Relaxed structures: P-3m1 Sb2Te(0001) on C2/m CoGe(100)

7 cells of Sb2Te(0001) on 6 of CoGe(100), with [1-100] along [010]; the film is strained by −0.9% and −3.5% in the plane and +3.6% along its normal. The learned potential PET-MAD placed the film on the substrate, for up to three pairs of terminations. DFT then relaxed up to 6 Å on each side of the interface, with the rest of the substrate held and the rest of the film rigid, and the same atoms of each slab alone.

The interface (72 Co, 72 Ge, 42 Sb and 21 Te atoms), relaxed in r2SCAN+rVV10:
207
Lattice="-7.408 0 0 -3.704 -14.5833 0 0 0 48" pbc="T T F"
Ge -7.411 -11.463 7.255
Ge -3.707 -11.463 7.255
Ge -7.411 -6.601 7.255
Ge -3.707 -6.601 7.255
Ge -7.411 -1.74 7.255
Ge -3.707 -1.74 7.255
Co -9.264 -10.243 7.906
Co -5.56 -10.243 7.906
Co -5.56 -5.382 7.906
Co -1.856 -5.382 7.906
Co -5.56 -0.521 7.906
Co -1.856 -0.521 7.906
Co -9.264 -12.632 7.966
Co -5.56 -12.632 7.966
Co -9.264 -7.771 7.966
Co -5.56 -7.771 7.966
Co -5.56 -2.909 7.966
Co -1.856 -2.909 7.966
Ge -7.411 -13.898 8.613
Ge -3.707 -13.898 8.613
Ge -7.411 -9.037 8.613
Ge -3.707 -9.037 8.613
Ge -7.411 -4.176 8.613
Ge -3.707 -4.176 8.613
Ge -9.261 -11.402 9.993
Ge -5.557 -11.402 9.993
Ge -5.557 -6.541 9.993
Ge -1.853 -6.541 9.993
Ge -5.557 -1.68 9.993
Ge -1.853 -1.68 9.993
Co -9.26 -13.846 10.142
Co -5.556 -13.846 10.142
Co -9.26 -8.985 10.142
Co -5.556 -8.985 10.142
Co -5.556 -4.124 10.142
Co -1.852 -4.124 10.142
Co -7.409 -10.463 11.315
Co -3.705 -10.463 11.315
Co -7.409 -5.602 11.315
Co -3.705 -5.602 11.315
Co -7.409 -0.741 11.315
Co -3.705 -0.741 11.315
Ge -7.409 -12.898 11.459
Ge -3.705 -12.898 11.459
Ge -7.409 -8.037 11.459
Ge -3.705 -8.037 11.459
Ge -7.409 -3.176 11.459
Ge -3.705 -3.176 11.459
Ge -9.26 -10.41 12.755
Ge -5.556 -10.41 12.755
Ge -5.556 -5.548 12.755
Ge -1.852 -5.548 12.755
Ge -5.556 -0.687 12.755
Ge -1.852 -0.687 12.755
Co -7.408 -14.074 13.551
Co -3.704 -14.074 13.551
Co -7.408 -11.643 13.551
Co -3.704 -11.643 13.551
Co -7.408 -9.213 13.551
Co -3.704 -9.213 13.551
Co -7.408 -6.782 13.551
Co -3.704 -6.782 13.551
Co -7.408 -4.352 13.551
Co -3.704 -4.352 13.551
Co -7.408 -1.921 13.551
Co -3.704 -1.921 13.551
Ge -9.26 -12.877 14.348
Ge -5.556 -12.877 14.348
Ge -9.26 -8.016 14.348
Ge -5.556 -8.016 14.348
Ge -5.556 -3.155 14.348
Ge -1.852 -3.155 14.348
Ge -7.408 -10.41 15.646
Ge -3.704 -10.41 15.646
Ge -7.408 -5.548 15.646
Ge -3.704 -5.548 15.646
Ge -7.408 -0.687 15.646
Ge -3.704 -0.687 15.646
Co -7.408 -12.85 15.79
Co -3.704 -12.85 15.79
Co -7.408 -7.989 15.79
Co -3.704 -7.989 15.79
Co -7.408 -3.128 15.79
Co -3.704 -3.128 15.79
Co -9.26 -14.337 17.01
Co -5.556 -14.337 17.01
Co -9.26 -9.476 17.01
Co -5.556 -9.476 17.01
Co -5.556 -4.615 17.01
Co -1.852 -4.615 17.01
Ge -9.26 -11.917 17.154
Ge -5.556 -11.917 17.154
Ge -5.556 -7.056 17.154
Ge -1.852 -7.056 17.154
Ge -5.556 -2.194 17.154
Ge -1.852 -2.194 17.154
Ge -7.408 -14.349 18.48
Ge -3.707 -14.324 18.471
Ge -3.702 -9.454 18.476
Ge -7.411 -9.448 18.482
Ge -7.409 -4.599 18.495
Ge -3.705 -4.613 18.487
Co -9.254 -13.126 19.231
Co -5.559 -13.127 19.23
Co -5.557 -10.693 19.231
Co -5.556 -8.242 19.22
Co -5.545 -3.393 19.24
Co -5.582 -0.98 19.241
Co -9.258 -10.69 19.25
Co -9.26 -8.258 19.276
Co -5.56 -5.825 19.262
Co -1.848 -5.827 19.299
Co -1.868 -3.408 19.272
Co -1.833 -0.982 19.256
Ge -7.414 -11.929 19.942
Ge -3.7 -11.924 19.925
Ge -7.419 -7.053 20.003
Ge -3.692 -7.051 19.966
Ge -7.425 -2.239 20.023
Ge -3.702 -2.174 19.97
Ge -9.247 -14.307 21.296
Ge -5.549 -14.322 21.301
Ge -9.299 -9.452 21.339
Ge -5.544 -9.411 21.253
Ge -5.518 -4.545 21.339
Co -5.544 -11.909 21.441
Ge -1.849 -4.571 21.391
Co -9.277 -11.932 21.496
Co -5.558 -7.045 21.464
Co -5.542 -2.178 21.483
Co -1.912 -2.178 21.546
Co -1.837 -7.092 21.612
Co -7.315 -13.367 22.628
Ge -7.354 -10.905 22.571
Ge -3.765 -10.935 22.626
Ge -3.764 -6.133 22.646
Co -7.371 -3.639 22.569
Co -3.783 -13.386 22.728
Co -7.343 -8.544 22.689
Ge -7.352 -1.197 22.678
Co -3.828 -8.584 22.782
Ge -7.293 -6.029 22.757
Co -3.726 -3.747 22.849
Ge -3.81 -1.234 22.751
Sb -9.226 -12.774 24.027
Sb -9.302 -8.028 24.202
Sb -5.584 -13.39 24.424
Sb -1.635 -3.365 24.363
Sb -5.618 -8.796 24.474
Sb -4.577 -4.646 25.129
Sb -4.815 -0.897 25.554
Sb -8.783 -10.825 26.075
Sb -6.383 -6.591 26.131
Sb -1.893 -5.77 26.129
Sb -5.932 -11.117 26.261
Sb -2.034 -1.107 26.269
Sb -6.304 -2.95 26.738
Sb -9.902 -13.382 27.057
Sb -7.239 -13.424 29.04
Sb -7.179 -9.24 29.113
Sb -3.483 -7.166 29.083
Sb -7.163 -5.074 29.117
Sb -3.518 -3.003 29.063
Sb -7.154 -0.926 29.148
Sb -3.481 -11.352 29.163
Sb -4.727 -13.419 30.674
Sb -8.431 -11.336 30.674
Sb -4.727 -9.253 30.674
Sb -8.431 -7.17 30.674
Sb -4.727 -5.086 30.674
Sb -1.023 -3.003 30.674
Sb -4.727 -0.919 30.674
Te -9.632 -13.42 33.364
Te -5.928 -11.337 33.364
Te -9.632 -9.253 33.364
Te -5.928 -7.17 33.364
Te -2.224 -5.087 33.364
Te -5.928 -3.003 33.364
Te -2.224 -0.92 33.364
Sb -7.173 -13.419 35.101
Sb -3.469 -11.336 35.101
Sb -7.173 -9.253 35.101
Sb -3.469 -7.169 35.101
Sb -7.173 -5.086 35.101
Sb -3.469 -3.003 35.101
Sb -7.173 -0.919 35.101
Te -4.741 -13.419 37.071
Te -8.445 -11.335 37.071
Te -4.741 -9.252 37.071
Te -8.445 -7.169 37.071
Te -4.741 -5.085 37.071
Te -1.037 -3.002 37.071
Te -4.741 -0.919 37.071
Sb -9.698 -13.418 39.079
Sb -5.994 -11.335 39.079
Sb -9.698 -9.252 39.079
Sb -5.994 -7.168 39.079
Sb -2.29 -5.085 39.079
Sb -5.994 -3.002 39.079
Sb -2.29 -0.919 39.079
Te -7.253 -13.419 40.798
Te -3.549 -11.336 40.798
Te -7.253 -9.252 40.798
Te -3.549 -7.169 40.798
Te -7.253 -5.086 40.798
Te -3.549 -3.002 40.798
Te -7.253 -0.919 40.798

The strained slab of P-3m1 Sb2Te(0001) alone (42 Sb and 21 Te atoms), relaxed in r2SCAN+rVV10:
63
Lattice="-7.408 0 0 -3.704 -14.5833 0 0 0 28.8" pbc="T T F"
Sb -4.784 -13.314 6.601
Sb -8.488 -11.23 6.599
Sb -4.783 -9.145 6.6
Sb -8.488 -7.063 6.599
Sb -4.784 -4.98 6.599
Sb -1.08 -2.896 6.599
Sb -4.785 -0.814 6.599
Sb -9.741 -13.311 8.156
Sb -6.037 -11.227 8.156
Sb -2.333 -9.144 8.156
Sb -6.038 -7.06 8.156
Sb -2.333 -4.978 8.156
Sb -6.038 -2.894 8.156
Sb -2.334 -0.812 8.157
Sb -7.31 -13.313 10.52
Sb -3.606 -11.23 10.52
Sb -7.31 -9.146 10.521
Sb -3.606 -7.062 10.52
Sb -7.311 -4.98 10.521
Sb -3.606 -2.897 10.52
Sb -7.31 -0.814 10.52
Sb -4.862 -13.312 12.077
Sb -8.566 -11.228 12.077
Sb -4.862 -9.145 12.077
Sb -8.566 -7.062 12.077
Sb -4.863 -4.978 12.077
Sb -1.159 -2.895 12.077
Sb -4.863 -0.812 12.077
Te -9.768 -13.312 14.768
Te -6.064 -11.229 14.768
Te -2.36 -9.145 14.768
Te -6.064 -7.062 14.768
Te -2.36 -4.979 14.768
Te -6.064 -2.896 14.768
Te -2.36 -0.812 14.768
Sb -7.309 -13.312 16.504
Sb -3.605 -11.228 16.504
Sb -7.309 -9.145 16.504
Sb -3.605 -7.062 16.504
Sb -7.309 -4.978 16.504
Sb -3.605 -2.895 16.504
Sb -7.309 -0.812 16.504
Te -4.876 -13.311 18.475
Te -8.58 -11.227 18.475
Te -4.876 -9.144 18.475
Te -8.58 -7.061 18.475
Te -4.876 -4.978 18.475
Te -1.172 -2.894 18.475
Te -4.876 -0.811 18.475
Sb -9.834 -13.311 20.483
Sb -6.13 -11.227 20.483
Sb -2.426 -9.144 20.483
Sb -6.13 -7.061 20.483
Sb -2.426 -4.977 20.483
Sb -6.13 -2.894 20.483
Sb -2.426 -0.811 20.483
Te -7.388 -13.311 22.201
Te -3.684 -11.228 22.201
Te -7.388 -9.145 22.201
Te -3.684 -7.061 22.201
Te -7.388 -4.978 22.201
Te -3.684 -2.894 22.201
Te -7.388 -0.811 22.201

The interface (72 Co, 72 Ge, 42 Sb and 21 Te atoms), relaxed in r2SCAN+rVV10:
207
Lattice="-7.408 0 0 -3.704 -14.5833 0 0 0 46.08" pbc="T T F"
Ge -9.264 -11.475 6.623
Ge -5.56 -11.475 6.623
Ge -5.56 -6.614 6.623
Ge -1.855 -6.614 6.623
Ge -5.56 -1.753 6.623
Ge -1.855 -1.753 6.623
Co -9.264 -13.879 6.903
Co -5.56 -13.879 6.903
Co -9.264 -9.018 6.903
Co -5.56 -9.018 6.903
Co -5.56 -4.157 6.903
Co -1.856 -4.157 6.903
Co -7.413 -10.484 7.844
Co -3.709 -10.484 7.844
Co -7.413 -5.623 7.844
Co -3.709 -5.623 7.844
Co -7.413 -0.762 7.844
Co -3.709 -0.762 7.844
Ge -7.412 -12.908 8.001
Ge -3.708 -12.908 8.001
Ge -7.412 -8.047 8.001
Ge -3.708 -8.047 8.001
Ge -7.412 -3.186 8.001
Ge -3.708 -3.186 8.001
Ge -9.263 -10.402 9.307
Ge -5.559 -10.402 9.307
Ge -5.559 -5.541 9.307
Ge -1.855 -5.541 9.307
Ge -5.559 -0.679 9.307
Ge -1.855 -0.679 9.307
Co -7.41 -14.076 10.094
Co -3.706 -14.076 10.094
Co -7.41 -11.645 10.104
Co -3.706 -11.645 10.104
Co -7.41 -9.215 10.094
Co -3.706 -9.215 10.094
Co -7.41 -6.784 10.104
Co -3.706 -6.784 10.104
Co -7.41 -4.354 10.094
Co -3.706 -4.354 10.094
Co -7.41 -1.923 10.104
Co -3.706 -1.923 10.104
Ge -9.262 -12.88 10.882
Ge -5.558 -12.88 10.882
Ge -9.262 -8.019 10.882
Ge -5.558 -8.019 10.882
Ge -5.558 -3.158 10.882
Ge -1.854 -3.158 10.882
Ge -7.408 -10.41 12.186
Ge -3.704 -10.41 12.186
Ge -7.408 -5.548 12.186
Ge -3.704 -5.548 12.186
Ge -7.408 -0.687 12.186
Ge -3.704 -0.687 12.186
Co -7.408 -12.85 12.33
Co -3.704 -12.85 12.33
Co -7.408 -7.989 12.33
Co -3.704 -7.989 12.33
Co -7.408 -3.128 12.33
Co -3.704 -3.128 12.33
Co -9.26 -14.337 13.55
Co -5.556 -14.337 13.55
Co -9.26 -9.476 13.55
Co -5.556 -9.476 13.55
Co -5.556 -4.615 13.55
Co -1.852 -4.615 13.55
Ge -9.26 -11.917 13.694
Ge -5.556 -11.917 13.694
Ge -5.556 -7.056 13.694
Ge -1.852 -7.056 13.694
Ge -5.556 -2.194 13.694
Ge -1.852 -2.194 13.694
Ge -7.408 -14.31 14.992
Ge -3.704 -14.31 14.992
Ge -7.408 -9.449 14.992
Ge -3.704 -9.449 14.992
Ge -7.408 -4.588 14.992
Ge -3.704 -4.588 14.992
Co -9.26 -13.113 15.789
Co -5.556 -13.113 15.789
Co -9.26 -10.683 15.789
Co -5.556 -10.683 15.789
Co -9.26 -8.252 15.789
Co -5.556 -8.252 15.789
Co -5.556 -5.822 15.789
Co -1.852 -5.822 15.789
Co -5.556 -3.391 15.789
Co -1.852 -3.391 15.789
Co -5.556 -0.961 15.789
Co -1.852 -0.961 15.789
Ge -7.408 -11.917 16.585
Ge -3.704 -11.917 16.585
Ge -7.408 -7.056 16.585
Ge -3.704 -7.056 16.585
Ge -7.408 -2.194 16.585
Ge -3.704 -2.194 16.585
Ge -9.259 -14.307 17.858
Ge -5.543 -14.305 17.858
Ge -9.25 -9.434 17.877
Ge -5.56 -9.434 17.876
Ge -5.579 -4.579 17.886
Ge -1.825 -4.575 17.888
Co -9.245 -11.857 18.04
Co -5.565 -11.855 18.033
Co -5.571 -7.021 18.049
Co -1.836 -7.025 18.049
Co -5.56 -2.171 18.038
Co -1.843 -2.166 18.033
Co -3.695 -13.299 19.146
Co -7.398 -13.362 19.175
Co -3.709 -8.493 19.226
Co -3.705 -3.646 19.239
Co -7.402 -8.54 19.28
Co -7.406 -3.656 19.293
Ge -7.401 -10.966 19.4
Ge -3.699 -10.929 19.382
Ge -7.414 -6.12 19.427
Ge -3.7 -6.084 19.365
Ge -7.407 -1.26 19.367
Ge -3.693 -1.257 19.355
Ge -5.533 -13.352 20.599
Ge -9.255 -13.349 20.6
Ge -9.244 -8.506 20.696
Ge -5.563 -8.514 20.704
Ge -5.567 -3.597 20.723
Ge -1.837 -3.606 20.724
Co -7.393 -0.028 21.319
Co -3.696 -0.039 21.382
Co -3.686 -9.731 21.498
Co -3.704 -7.342 21.529
Co -7.409 -4.886 21.534
Co -3.702 -4.86 21.488
Co -7.375 -12.25 21.553
Co -3.69 -12.221 21.562
Co -7.405 -9.76 21.575
Co -3.695 -2.477 21.614
Co -7.4 -7.364 21.67
Co -7.404 -2.481 21.721
Ge -5.529 -6.088 21.896
Ge -1.887 -6.092 21.917
Ge -9.258 -10.988 21.963
Ge -5.534 -10.985 21.974
Ge -5.554 -1.17 21.979
Ge -1.842 -1.18 21.969
Sb -7.402 -13.753 23.7
Sb -3.758 -8.319 23.797
Sb -3.783 -3.77 23.819
Sb -3.738 -12.549 23.997
Sb -7.456 -5.916 24.036
Sb -7.476 -9.731 24.084
Sb -7.464 -2.15 24.209
Sb -5.162 -14.491 25.472
Sb -8.749 -11.993 25.539
Sb -5.018 -10.298 25.526
Sb -4.969 -6.001 25.523
Sb -4.965 -1.596 25.502
Sb -8.965 -7.95 25.671
Sb -1.579 -3.964 25.722
Sb -6.356 -3.89 27.827
Sb -10.071 -14.317 27.862
Sb -6.365 -12.235 27.888
Sb -2.656 -10.106 27.853
Sb -6.366 -8.047 27.857
Sb -2.699 -5.978 27.927
Sb -2.673 -1.842 27.87
Sb -7.634 -14.309 29.451
Sb -3.93 -12.226 29.451
Sb -7.634 -10.143 29.451
Sb -3.93 -8.059 29.451
Sb -7.634 -5.976 29.451
Sb -3.93 -3.893 29.451
Sb -7.634 -1.809 29.451
Te -5.131 -14.31 32.141
Te -8.835 -12.226 32.141
Te -5.131 -10.143 32.141
Te -8.835 -8.06 32.141
Te -5.131 -5.976 32.141
Te -1.427 -3.893 32.141
Te -5.131 -1.81 32.141
Sb -10.08 -14.309 33.878
Sb -6.376 -12.226 33.878
Sb -2.672 -10.142 33.878
Sb -6.376 -8.059 33.878
Sb -2.672 -5.976 33.878
Sb -6.376 -3.892 33.878
Sb -2.672 -1.809 33.878
Te -7.648 -14.308 35.849
Te -3.944 -12.225 35.849
Te -7.648 -10.142 35.849
Te -3.944 -8.058 35.849
Te -7.648 -5.975 35.849
Te -3.944 -3.892 35.849
Te -7.648 -1.809 35.849
Sb -5.197 -14.308 37.856
Sb -8.902 -12.225 37.856
Sb -5.197 -10.142 37.856
Sb -8.902 -8.058 37.856
Sb -5.197 -5.975 37.856
Sb -1.494 -3.892 37.856
Sb -5.197 -1.808 37.856
Te -10.16 -14.309 39.575
Te -6.456 -12.225 39.575
Te -2.752 -10.142 39.575
Te -6.456 -8.059 39.575
Te -2.752 -5.975 39.575
Te -6.456 -3.892 39.575
Te -2.752 -1.809 39.575

The interface (72 Co, 72 Ge, 42 Sb and 21 Te atoms), relaxed in r2SCAN+rVV10:
207
Lattice="-7.408 0 0 -3.704 -14.5833 0 0 0 48" pbc="T T F"
Ge -7.411 -11.463 7.331
Ge -3.707 -11.463 7.331
Ge -7.411 -6.601 7.331
Ge -3.707 -6.601 7.331
Ge -7.411 -1.74 7.331
Ge -3.707 -1.74 7.331
Co -9.264 -12.632 8.042
Co -5.56 -12.632 8.042
Co -9.264 -10.243 7.981
Co -5.56 -10.243 7.981
Co -9.264 -7.771 8.042
Co -5.56 -7.771 8.042
Co -5.56 -5.382 7.981
Co -1.856 -5.382 7.981
Co -5.56 -2.909 8.042
Co -1.856 -2.909 8.042
Co -5.56 -0.521 7.981
Co -1.856 -0.521 7.981
Ge -7.411 -13.898 8.689
Ge -3.707 -13.898 8.689
Ge -7.411 -9.037 8.689
Ge -3.707 -9.037 8.689
Ge -7.411 -4.176 8.689
Ge -3.707 -4.176 8.689
Ge -9.261 -11.402 10.068
Ge -5.557 -11.402 10.068
Ge -5.557 -6.541 10.068
Ge -1.853 -6.541 10.068
Ge -5.557 -1.68 10.068
Ge -1.853 -1.68 10.068
Co -9.26 -13.846 10.218
Co -5.556 -13.846 10.218
Co -9.26 -8.985 10.218
Co -5.556 -8.985 10.218
Co -5.556 -4.124 10.218
Co -1.852 -4.124 10.218
Co -7.409 -10.463 11.39
Co -3.705 -10.463 11.39
Co -7.409 -5.602 11.39
Co -3.705 -5.602 11.39
Co -7.409 -0.741 11.39
Co -3.705 -0.741 11.39
Ge -7.409 -12.898 11.535
Ge -3.705 -12.898 11.535
Ge -7.409 -8.037 11.535
Ge -3.705 -8.037 11.535
Ge -7.409 -3.176 11.535
Ge -3.705 -3.176 11.535
Ge -9.26 -10.41 12.831
Ge -5.556 -10.41 12.831
Ge -5.556 -5.548 12.831
Ge -1.852 -5.548 12.831
Ge -5.556 -0.687 12.831
Ge -1.852 -0.687 12.831
Co -7.408 -14.074 13.627
Co -3.704 -14.074 13.627
Co -7.408 -11.643 13.627
Co -3.704 -11.643 13.627
Co -7.408 -9.213 13.627
Co -3.704 -9.213 13.627
Co -7.408 -6.782 13.627
Co -3.704 -6.782 13.627
Co -7.408 -4.352 13.627
Co -3.704 -4.352 13.627
Co -7.408 -1.921 13.627
Co -3.704 -1.921 13.627
Ge -9.26 -12.877 14.424
Ge -5.556 -12.877 14.424
Ge -9.26 -8.016 14.424
Ge -5.556 -8.016 14.424
Ge -5.556 -3.155 14.424
Ge -1.852 -3.155 14.424
Ge -7.408 -10.41 15.721
Ge -3.704 -10.41 15.721
Ge -7.408 -5.548 15.721
Ge -3.704 -5.548 15.721
Ge -7.408 -0.687 15.721
Ge -3.704 -0.687 15.721
Co -7.408 -12.85 15.865
Co -3.704 -12.85 15.865
Co -7.408 -7.989 15.865
Co -3.704 -7.989 15.865
Co -7.408 -3.128 15.865
Co -3.704 -3.128 15.865
Co -9.26 -14.337 17.086
Co -5.556 -14.337 17.086
Co -9.26 -9.476 17.086
Co -5.556 -9.476 17.086
Co -5.556 -4.615 17.086
Co -1.852 -4.615 17.086
Ge -9.26 -11.917 17.23
Ge -5.556 -11.917 17.23
Ge -5.556 -7.056 17.23
Ge -1.852 -7.056 17.23
Ge -5.556 -2.194 17.23
Ge -1.852 -2.194 17.23
Ge -7.413 -9.466 18.55
Ge -3.711 -9.472 18.55
Ge -7.412 -14.332 18.565
Ge -3.709 -14.334 18.564
Ge -7.414 -4.598 18.556
Ge -3.705 -4.6 18.558
Co -9.271 -13.125 19.312
Co -5.561 -13.127 19.333
Co -9.264 -10.697 19.32
Co -5.57 -10.696 19.32
Co -9.271 -8.27 19.325
Co -5.56 -8.265 19.304
Co -5.566 -5.828 19.32
Co -5.561 -3.391 19.299
Co -1.854 -3.404 19.335
Co -1.854 -5.829 19.355
Co -5.561 -0.96 19.357
Co -1.855 -0.97 19.355
Ge -7.417 -11.933 20.048
Ge -3.716 -11.914 20.039
Ge -7.422 -7.07 20.019
Ge -3.707 -7.055 20.01
Ge -3.7 -2.193 20.041
Ge -7.416 -2.189 20.056
Ge -5.545 -14.292 21.431
Ge -9.302 -9.466 21.402
Ge -5.572 -9.435 21.39
Ge -1.865 -4.578 21.442
Ge -5.559 -4.544 21.369
Ge -9.28 -14.269 21.462
Co -9.288 -11.931 21.544
Co -5.564 -7.064 21.522
Co -5.561 -11.872 21.562
Co -1.87 -7.124 21.604
Co -5.553 -2.229 21.555
Co -1.839 -2.227 21.617
Ge -7.472 -10.953 22.717
Ge -7.362 -6.09 22.655
Ge -3.78 -6.113 22.672
Ge -3.757 -1.251 22.717
Co -7.356 -13.41 22.755
Co -3.776 -13.444 22.813
Ge -3.675 -10.983 22.772
Ge -7.339 -1.252 22.776
Co -3.841 -8.574 22.887
Co -7.346 -8.533 22.858
Co -3.722 -3.761 22.921
Co -7.367 -3.721 22.944
Te -9.303 -7.966 24.261
Te -5.583 -13.292 24.6
Te -1.849 -3.351 24.551
Te -5.645 -8.708 24.729
Te -5.571 -4.232 24.668
Te -5.248 -0.535 25.259
Te -9.026 -11.227 25.4
Sb -1.9 -5.783 26.162
Sb -6.374 -11.008 26.591
Sb -6.51 -6.426 26.608
Sb -2.685 -0.751 26.664
Sb -6.395 -2.625 27.032
Sb -10.251 -13.209 27.097
Sb -2.706 -9.032 27.113
Te -7.677 -8.956 28.663
Te -4.062 -2.852 28.716
Te -7.684 -13.236 28.761
Te -4.02 -11.1 29.001
Te -7.742 -4.83 29.045
Te -4.032 -6.959 29.089
Te -0.339 -0.7 29.051
Sb -5.288 -13.195 30.912
Sb -8.992 -11.112 30.912
Sb -5.288 -9.029 30.912
Sb -8.992 -6.945 30.912
Sb -5.288 -4.862 30.912
Sb -1.584 -2.779 30.912
Sb -5.288 -0.695 30.912
Te -10.239 -13.192 32.65
Te -6.535 -11.109 32.65
Te -2.831 -9.026 32.65
Te -6.535 -6.942 32.65
Te -2.831 -4.859 32.65
Te -6.535 -2.776 32.65
Te -2.831 -0.692 32.65
Sb -7.736 -13.192 35.34
Sb -4.032 -11.109 35.34
Sb -7.736 -9.025 35.34
Sb -4.032 -6.942 35.34
Sb -7.736 -4.859 35.34
Sb -4.032 -2.775 35.34
Sb -0.328 -0.692 35.34
Sb -5.288 -13.189 36.897
Sb -8.992 -11.106 36.897
Sb -5.288 -9.023 36.897
Sb -8.992 -6.939 36.897
Sb -5.288 -4.856 36.897
Sb -1.584 -2.773 36.897
Sb -5.288 -0.689 36.897
Sb -10.259 -13.192 39.261
Sb -6.555 -11.108 39.261
Sb -2.851 -9.025 39.261
Sb -6.555 -6.942 39.261
Sb -2.851 -4.858 39.261
Sb -6.555 -2.775 39.261
Sb -2.851 -0.692 39.261
Sb -7.812 -13.192 40.819
Sb -4.108 -11.109 40.819
Sb -7.812 -9.026 40.819
Sb -4.108 -6.942 40.819
Sb -7.812 -4.859 40.819
Sb -4.108 -2.776 40.819
Sb -0.404 -0.693 40.819

The strained slab of P-3m1 Sb2Te(0001) alone (42 Sb and 21 Te atoms), relaxed in r2SCAN+rVV10:
63
Lattice="-7.408 0 0 -3.704 -14.5833 0 0 0 28.8" pbc="T T F"
Te -5.414 -13.29 6.583
Te -9.118 -11.208 6.583
Te -5.415 -9.126 6.585
Te -9.119 -7.042 6.586
Te -5.415 -4.958 6.587
Te -1.711 -2.873 6.586
Te -5.415 -0.789 6.585
Sb -10.364 -13.292 8.294
Sb -6.66 -11.211 8.294
Sb -2.956 -9.129 8.294
Sb -6.66 -7.045 8.294
Sb -2.955 -4.96 8.294
Sb -6.66 -2.875 8.294
Sb -2.956 -0.791 8.294
Te -7.923 -13.29 10.302
Te -4.219 -11.207 10.302
Te -7.923 -9.124 10.302
Te -4.219 -7.041 10.301
Te -7.922 -4.957 10.301
Te -4.219 -2.873 10.301
Te -0.515 -0.79 10.302
Sb -5.488 -13.294 12.297
Sb -9.192 -11.21 12.297
Sb -5.488 -9.127 12.297
Sb -9.192 -7.044 12.297
Sb -5.488 -4.96 12.297
Sb -1.784 -2.877 12.297
Sb -5.488 -0.794 12.297
Te -10.439 -13.291 14.034
Te -6.735 -11.207 14.034
Te -3.031 -9.124 14.034
Te -6.735 -7.041 14.034
Te -3.031 -4.957 14.034
Te -6.735 -2.874 14.034
Te -3.031 -0.791 14.034
Sb -7.936 -13.29 16.724
Sb -4.232 -11.207 16.724
Sb -7.936 -9.123 16.724
Sb -4.232 -7.04 16.724
Sb -7.936 -4.957 16.724
Sb -4.232 -2.874 16.724
Sb -0.528 -0.79 16.724
Sb -5.488 -13.288 18.281
Sb -9.192 -11.204 18.281
Sb -5.488 -9.121 18.281
Sb -9.192 -7.038 18.281
Sb -5.488 -4.954 18.281
Sb -1.784 -2.871 18.281
Sb -5.488 -0.788 18.281
Sb -10.459 -13.29 20.646
Sb -6.755 -11.207 20.646
Sb -3.051 -9.123 20.646
Sb -6.755 -7.04 20.646
Sb -3.051 -4.957 20.646
Sb -6.755 -2.873 20.646
Sb -3.051 -0.79 20.646
Sb -8.012 -13.291 22.204
Sb -4.309 -11.208 22.204
Sb -8.012 -9.124 22.204
Sb -4.309 -7.041 22.204
Sb -8.012 -4.958 22.204
Sb -4.309 -2.874 22.204
Sb -0.605 -0.791 22.204
